Relaxed structures: Fm-3m LiF(100) on P4/nmm BaZrN2(001)

9 cells of LiF(100) on 4 of BaZrN2(001), with [01-1] along [100]; the film is strained by −1.1% and −1.1% in the plane and +0.9% along its normal. The learned potential PET-MAD placed the film on the substrate, for up to three pairs of terminations. DFT then relaxed up to 6 Å on each side of the interface, with the rest of the substrate held and the rest of the film rigid, and the same atoms of each slab alone.

The interface (24 Ba, 81 F, 81 Li, 48 N and 24 Zr atoms), relaxed in r2SCAN+rVV10:
258
Lattice="8.3253 0 0 0 8.3253 0 0 0 56" pbc="T T F"
Ba 0.007 2.078 7.115
Ba 4.17 2.078 7.115
Ba 0.007 6.241 7.115
Ba 4.17 6.241 7.115
N 2.077 4.157 7.463
N 6.24 4.157 7.463
N 2.077 8.32 7.463
N 6.24 8.32 7.463
Zr 2.082 4.161 9.44
Zr 6.245 4.161 9.44
Zr 2.082 8.323 9.44
Zr 6.245 8.323 9.44
N 2.081 2.079 10.176
N 6.244 2.079 10.176
N 0.002 4.159 10.173
N 4.165 4.159 10.173
N 2.081 6.242 10.176
N 6.244 6.242 10.176
N 0.002 8.322 10.173
N 4.165 8.322 10.173
Zr 0 2.081 10.897
Zr 4.163 2.081 10.897
Zr 0 6.244 10.897
Zr 4.163 6.244 10.897
N 0 2.081 12.886
N 4.163 2.081 12.886
N 0 6.244 12.886
N 4.163 6.244 12.886
Ba 2.081 0 13.069
Ba 6.244 0 13.069
Ba 2.081 4.163 13.069
Ba 6.244 4.163 13.069
Ba 0 2.081 15.614
Ba 4.163 2.081 15.614
Ba 0 6.244 15.614
Ba 4.163 6.244 15.614
N 2.081 0 15.797
N 6.244 0 15.797
N 2.081 4.163 15.797
N 6.244 4.163 15.797
Zr 2.081 0 17.788
Zr 6.244 0 17.788
Zr 2.081 4.163 17.788
Zr 6.244 4.163 17.788
N 0 0 18.522
N 4.163 0 18.522
N 2.081 2.081 18.522
N 6.244 2.081 18.522
N 0 4.163 18.522
N 4.163 4.163 18.522
N 2.081 6.244 18.522
N 6.244 6.244 18.522
Zr 0 2.081 19.256
Zr 4.163 2.081 19.256
Zr 0 6.244 19.256
Zr 4.163 6.244 19.256
N 0 2.081 21.248
N 4.163 2.081 21.248
N 0 6.244 21.248
N 4.163 6.244 21.248
Ba 2.081 0 21.431
Ba 6.244 0 21.431
Ba 2.081 4.163 21.431
Ba 6.244 4.163 21.431
Ba 0 2.081 23.976
Ba 4.163 2.081 23.976
Ba 0 6.244 23.976
Ba 4.163 6.244 23.976
N 2.081 0 24.158
N 6.244 0 24.158
N 2.081 4.163 24.158
N 6.244 4.163 24.158
Zr 6.246 0 26.148
Zr 2.083 4.163 26.148
Zr 6.246 4.163 26.134
Zr 2.083 0.001 26.151
N 0.002 0 26.876
N 4.166 0 26.877
N 2.084 2.083 26.877
N 6.247 2.084 26.885
N 0 4.163 26.886
N 4.167 4.163 26.887
N 2.084 6.245 26.876
N 6.247 6.242 26.888
Zr 0.012 2.072 27.619
Zr 4.157 2.073 27.619
Zr 0.013 6.254 27.619
Zr 4.156 6.254 27.619
Ba 6.247 4.164 29.505
N 4.202 2.116 29.599
N 8.297 2.113 29.6
N 4.189 6.22 29.6
N 8.309 6.223 29.6
Ba 6.244 0.009 29.801
Ba 2.093 4.148 29.801
Ba 2.089 8.299 29.991
Li 7.881 2.541 31.709
Li 4.648 5.774 31.742
Li 7.889 5.802 31.7
Li 4.662 2.575 31.761
F 6.223 4.164 32.049
F 6.27 1.319 32.249
F 0.78 4.173 32.238
F 6.269 7.023 32.242
F 3.401 4.174 32.253
F 0.79 1.328 32.524
F 3.425 1.332 32.538
F 0.792 7.023 32.515
F 3.422 7.021 32.528
Li 4.843 0.011 32.683
Li 7.693 0.011 32.679
Li 2.101 2.748 32.684
Li 2.1 5.598 32.679
Li 2.11 0.017 32.895
Li 6.266 4.174 34.072
F 4.904 0.01 34.516
F 7.635 0.011 34.512
Li 6.269 1.49 34.483
F 2.102 2.809 34.516
F 4.888 2.796 34.487
F 7.646 2.795 34.494
Li 0.623 4.175 34.484
Li 3.581 4.175 34.484
F 2.102 5.541 34.512
F 4.887 5.554 34.488
F 7.646 5.554 34.493
Li 6.268 6.857 34.484
Li 0.668 1.448 34.585
Li 3.541 1.448 34.584
Li 0.669 6.901 34.585
Li 3.54 6.902 34.584
F 2.104 0.011 34.651
Li 4.9 0.012 36.541
Li 7.638 0.012 36.541
F 0.708 1.409 36.534
F 3.504 1.41 36.532
F 6.268 1.4 36.519
Li 2.105 2.806 36.541
Li 4.913 2.82 36.511
Li 7.624 2.82 36.512
F 0.718 4.175 36.521
F 3.494 4.175 36.518
Li 2.105 5.544 36.541
Li 4.913 5.53 36.512
Li 7.624 5.53 36.512
F 0.708 6.94 36.534
F 3.503 6.939 36.532
F 6.268 6.949 36.52
Li 2.106 0.012 36.566
F 6.268 4.175 36.576
F 2.107 0.012 38.538
F 4.882 0.012 38.538
F 7.657 0.012 38.538
Li 0.719 1.4 38.538
Li 3.494 1.4 38.538
Li 6.269 1.4 38.538
F 2.107 2.787 38.538
F 4.882 2.787 38.538
F 7.657 2.787 38.538
Li 0.719 4.175 38.538
Li 3.494 4.175 38.538
Li 6.269 4.175 38.538
F 2.107 5.562 38.538
F 4.882 5.562 38.538
F 7.657 5.562 38.538
Li 0.719 6.95 38.538
Li 3.494 6.95 38.538
Li 6.269 6.95 38.538
Li 2.107 0.012 40.54
Li 4.882 0.012 40.54
Li 7.657 0.012 40.54
F 0.719 1.4 40.54
F 3.494 1.4 40.54
F 6.269 1.4 40.54
Li 2.107 2.787 40.54
Li 4.882 2.787 40.54
Li 7.657 2.787 40.54
F 0.719 4.175 40.54
F 3.494 4.175 40.54
F 6.269 4.175 40.54
Li 2.107 5.562 40.54
Li 4.882 5.562 40.54
Li 7.657 5.562 40.54
F 0.719 6.95 40.54
F 3.494 6.95 40.54
F 6.269 6.95 40.54
F 2.107 0.012 42.542
F 4.882 0.012 42.542
F 7.657 0.012 42.542
Li 0.719 1.4 42.542
Li 3.494 1.4 42.542
Li 6.269 1.4 42.542
F 2.107 2.787 42.542
F 4.882 2.787 42.542
F 7.657 2.787 42.542
Li 0.719 4.175 42.542
Li 3.494 4.175 42.542
Li 6.269 4.175 42.542
F 2.107 5.562 42.542
F 4.882 5.562 42.542
F 7.657 5.562 42.542
Li 0.719 6.95 42.542
Li 3.494 6.95 42.542
Li 6.269 6.95 42.542
Li 2.107 0.012 44.544
Li 4.882 0.012 44.544
Li 7.657 0.012 44.544
F 0.719 1.4 44.544
F 3.494 1.4 44.544
F 6.269 1.4 44.544
Li 2.107 2.787 44.544
Li 4.882 2.787 44.544
Li 7.657 2.787 44.544
F 0.719 4.175 44.544
F 3.494 4.175 44.544
F 6.269 4.175 44.544
Li 2.107 5.562 44.544
Li 4.882 5.562 44.544
Li 7.657 5.562 44.544
F 0.719 6.95 44.544
F 3.494 6.95 44.544
F 6.269 6.95 44.544
F 2.109 0.012 46.548
F 4.885 0.012 46.548
F 7.66 0.012 46.548
F 2.109 2.787 46.548
F 4.885 2.787 46.548
F 7.66 2.787 46.548
F 2.109 5.562 46.548
F 4.885 5.562 46.548
F 7.66 5.562 46.548
Li 0.723 1.401 46.558
Li 3.498 1.401 46.558
Li 6.273 1.401 46.558
Li 0.723 4.176 46.558
Li 3.498 4.176 46.558
Li 6.273 4.176 46.558
Li 0.723 6.951 46.558
Li 3.498 6.951 46.558
Li 6.273 6.951 46.558
Li 2.109 0.01 48.505
Li 4.884 0.01 48.505
Li 7.659 0.01 48.505
Li 2.109 2.785 48.505
Li 4.884 2.785 48.505
Li 7.659 2.785 48.505
Li 2.109 5.561 48.505
Li 4.884 5.561 48.505
Li 7.659 5.561 48.505
F 0.724 1.399 48.588
F 3.499 1.399 48.588
F 6.274 1.399 48.588
F 0.724 4.175 48.588
F 3.499 4.175 48.588
F 6.274 4.175 48.588
F 0.724 6.95 48.588
F 3.499 6.95 48.588
F 6.274 6.95 48.588

The strained slab of Fm-3m LiF(100) alone (81 F and 81 Li atoms), relaxed in r2SCAN+rVV10:
162
Lattice="8.3253 0 0 0 8.3253 0 0 0 30.24" pbc="T T F"
Li 2.15 0.022 7.146
Li 4.924 0.022 7.146
Li 7.7 0.022 7.146
F 0.763 1.41 7.087
F 3.538 1.41 7.087
F 6.313 1.41 7.087
Li 2.149 2.797 7.146
Li 4.926 2.797 7.146
Li 7.701 2.797 7.146
F 0.762 4.185 7.086
F 3.538 4.186 7.087
F 6.313 4.186 7.086
Li 2.149 5.571 7.146
Li 4.924 5.572 7.146
Li 7.7 5.571 7.146
F 0.763 6.96 7.087
F 3.538 6.961 7.087
F 6.313 6.96 7.087
F 2.15 0.023 9.112
F 4.925 0.024 9.113
F 7.7 0.023 9.113
Li 0.762 1.411 9.102
Li 3.538 1.411 9.1
Li 6.312 1.41 9.101
F 2.15 2.798 9.113
F 4.925 2.799 9.112
F 7.7 2.798 9.113
Li 0.76 4.185 9.106
Li 3.536 4.186 9.1
Li 6.311 4.186 9.101
F 2.15 5.573 9.113
F 4.925 5.574 9.113
F 7.7 5.573 9.113
Li 0.761 6.961 9.1
Li 3.537 6.961 9.101
Li 6.312 6.96 9.099
Li 2.148 0.023 11.115
Li 4.923 0.024 11.116
Li 7.698 0.024 11.115
F 0.762 1.411 11.115
F 3.537 1.411 11.116
F 6.312 1.411 11.115
Li 2.149 2.798 11.115
Li 4.923 2.798 11.115
Li 7.697 2.799 11.115
F 0.762 4.186 11.115
F 3.537 4.187 11.115
F 6.312 4.187 11.115
Li 2.148 5.574 11.115
Li 4.923 5.574 11.115
Li 7.698 5.574 11.116
F 0.762 6.962 11.115
F 3.537 6.962 11.115
F 6.312 6.962 11.116
F 2.148 0.025 13.12
F 4.924 0.025 13.12
F 7.699 0.025 13.12
Li 0.761 1.412 13.12
Li 3.536 1.412 13.12
Li 6.311 1.412 13.12
F 2.148 2.8 13.12
F 4.924 2.8 13.12
F 7.699 2.8 13.12
Li 0.761 4.187 13.12
Li 3.536 4.187 13.12
Li 6.311 4.187 13.12
F 2.148 5.575 13.12
F 4.924 5.575 13.12
F 7.699 5.575 13.12
Li 0.761 6.963 13.12
Li 3.536 6.963 13.12
Li 6.311 6.963 13.12
Li 2.148 0.025 15.122
Li 4.924 0.025 15.122
Li 7.699 0.025 15.122
F 0.761 1.412 15.122
F 3.536 1.412 15.122
F 6.311 1.412 15.122
Li 2.148 2.8 15.122
Li 4.924 2.8 15.122
Li 7.699 2.8 15.122
F 0.761 4.187 15.122
F 3.536 4.187 15.122
F 6.311 4.187 15.122
Li 2.148 5.575 15.122
Li 4.924 5.575 15.122
Li 7.699 5.575 15.122
F 0.761 6.963 15.122
F 3.536 6.963 15.122
F 6.311 6.963 15.122
F 2.148 0.025 17.123
F 4.924 0.025 17.123
F 7.699 0.025 17.123
Li 0.761 1.412 17.123
Li 3.536 1.412 17.123
Li 6.311 1.412 17.123
F 2.148 2.8 17.123
F 4.924 2.8 17.123
F 7.699 2.8 17.123
Li 0.761 4.187 17.123
Li 3.536 4.187 17.123
Li 6.311 4.187 17.123
F 2.148 5.575 17.123
F 4.924 5.575 17.123
F 7.699 5.575 17.123
Li 0.761 6.963 17.123
Li 3.536 6.963 17.123
Li 6.311 6.963 17.123
Li 2.148 0.025 19.125
Li 4.924 0.025 19.125
Li 7.699 0.025 19.125
F 0.761 1.412 19.125
F 3.536 1.412 19.125
F 6.311 1.412 19.125
Li 2.148 2.8 19.125
Li 4.924 2.8 19.125
Li 7.699 2.8 19.125
F 0.761 4.187 19.125
F 3.536 4.187 19.125
F 6.311 4.187 19.125
Li 2.148 5.575 19.125
Li 4.924 5.575 19.125
Li 7.699 5.575 19.125
F 0.761 6.963 19.125
F 3.536 6.963 19.125
F 6.311 6.963 19.125
F 2.151 0.024 21.13
F 4.926 0.024 21.13
F 7.702 0.024 21.13
Li 0.764 1.413 21.139
Li 3.54 1.413 21.139
Li 6.315 1.413 21.139
F 2.151 2.8 21.13
F 4.926 2.8 21.13
F 7.702 2.8 21.13
Li 0.764 4.188 21.139
Li 3.54 4.188 21.139
Li 6.315 4.188 21.139
F 2.151 5.575 21.13
F 4.926 5.575 21.13
F 7.702 5.575 21.13
Li 0.764 6.963 21.139
Li 3.54 6.963 21.139
Li 6.315 6.963 21.139
Li 2.151 0.023 23.087
Li 4.926 0.023 23.087
Li 7.701 0.023 23.087
Li 2.151 2.798 23.087
Li 4.926 2.798 23.087
Li 7.701 2.798 23.087
Li 2.151 5.573 23.087
Li 4.926 5.573 23.087
Li 7.701 5.573 23.087
F 0.766 1.412 23.169
F 3.541 1.412 23.169
F 6.316 1.412 23.169
F 0.766 4.187 23.169
F 3.541 4.187 23.169
F 6.316 4.187 23.169
F 0.766 6.962 23.169
F 3.541 6.962 23.169
F 6.316 6.962 23.169
